Relaxed surfaces of CaNiAl4 (Pmma)

Miller indices refer to the conventional cell with roughly a = 7.5 Å, b = 3.9 Å, c = 7.2 Å. A slab's termination, or an adsorbate's site, needn't be the most stable one. Unless it was free, the lattice is the bulk crystal's, which may come from another functional.

A (001) slab with H added as an adsorbate (Al32Ca8HNi8), relaxed in r2SCAN with the first 32 atoms held:
49
Lattice="-7.9368 0 0 -3.9684 -7.651 0 0 0 27.3068" pbc="T T F"
Ca -7.937 -5.738 6.155
Ca -3.968 -5.738 6.155
Al -5.953 -3.311 6.886
Al -1.984 -3.311 6.886
Al -5.953 -0.514 6.886
Al -1.984 -0.514 6.886
Ni -7.937 -1.913 7.676
Ni -3.968 -1.913 7.676
Al -9.921 -5.738 8.588
Al -5.953 -5.738 8.588
Al -7.937 -7.648 8.931
Al -3.968 -7.648 8.931
Al -7.937 -3.828 8.931
Al -3.968 -3.828 8.931
Al -5.953 -1.913 9.263
Al -1.984 -1.913 9.263
Ni -7.937 -5.738 10.233
Ni -3.968 -5.738 10.233
Al -9.921 -7.149 10.946
Al -5.953 -7.149 10.946
Al -9.921 -4.327 10.946
Al -5.953 -4.327 10.946
Ca -7.937 -1.913 11.685
Ca -3.968 -1.913 11.685
Ca -7.937 -5.738 13.122
Ca -3.968 -5.738 13.122
Al -5.953 -3.324 13.861
Al -1.984 -3.324 13.861
Al -5.953 -0.502 13.861
Al -1.984 -0.502 13.861
Ni -7.937 -1.913 14.574
Ni -3.968 -1.913 14.574
Al -5.953 -5.795 15.496
Al -9.921 -5.735 15.547
Al -7.941 -3.819 15.883
Al -3.964 -3.819 15.883
Al -7.929 -0.006 15.877
Al -3.977 -0.006 15.877
Al -5.953 -1.91 16.201
Al -1.984 -1.911 16.227
Ni -7.929 -5.735 17.135
Ni -3.976 -5.735 17.135
Al -5.953 -4.385 17.825
Al -9.921 -7.162 17.924
Al -5.953 -7.154 17.895
Al -9.921 -4.354 17.935
Ca -7.897 -1.963 18.641
Ca -4.008 -1.963 18.641
H -5.953 -3.375 19.221

A (001) slab with NH2 added as an adsorbate (Al32Ca8H2NNi8), relaxed in r2SCAN with the first 32 atoms held:
51
Lattice="-7.9368 0 0 -3.9684 -7.651 0 0 0 27.3068" pbc="T T F"
Ca -7.937 -5.738 6.155
Ca -3.968 -5.738 6.155
Al -5.953 -3.311 6.886
Al -1.984 -3.311 6.886
Al -5.953 -0.514 6.886
Al -1.984 -0.514 6.886
Ni -7.937 -1.913 7.676
Ni -3.968 -1.913 7.676
Al -9.921 -5.738 8.588
Al -5.953 -5.738 8.588
Al -7.937 -7.648 8.931
Al -3.968 -7.648 8.931
Al -7.937 -3.828 8.931
Al -3.968 -3.828 8.931
Al -5.953 -1.913 9.263
Al -1.984 -1.913 9.263
Ni -7.937 -5.738 10.233
Ni -3.968 -5.738 10.233
Al -9.921 -7.149 10.946
Al -5.953 -7.149 10.946
Al -9.921 -4.327 10.946
Al -5.953 -4.327 10.946
Ca -7.937 -1.913 11.685
Ca -3.968 -1.913 11.685
Ca -7.937 -5.738 13.122
Ca -3.968 -5.738 13.122
Al -5.953 -3.324 13.861
Al -1.984 -3.324 13.861
Al -5.953 -0.502 13.861
Al -1.984 -0.502 13.861
Ni -7.937 -1.913 14.574
Ni -3.968 -1.913 14.574
Al -5.948 -5.76 15.541
Al -9.92 -5.701 15.497
Al -7.925 -3.829 15.847
Al -3.984 -3.83 15.86
Al -7.94 -0.026 15.907
Al -3.968 -0.018 15.9
Al -5.95 -1.915 16.215
Al -1.998 -1.926 16.221
Ni -7.935 -5.733 17.109
Ni -3.956 -5.745 17.124
Al -9.908 -7.07 17.848
Al -5.942 -7.16 17.947
Al -5.95 -4.363 17.911
Al -9.933 -4.325 17.871
Ca -7.95 -2.011 18.591
Ca -4.036 -1.923 18.704
N -5.623 -0.213 19.583
H -8.922 -7.238 20.034
H -6.419 -0.181 20.219
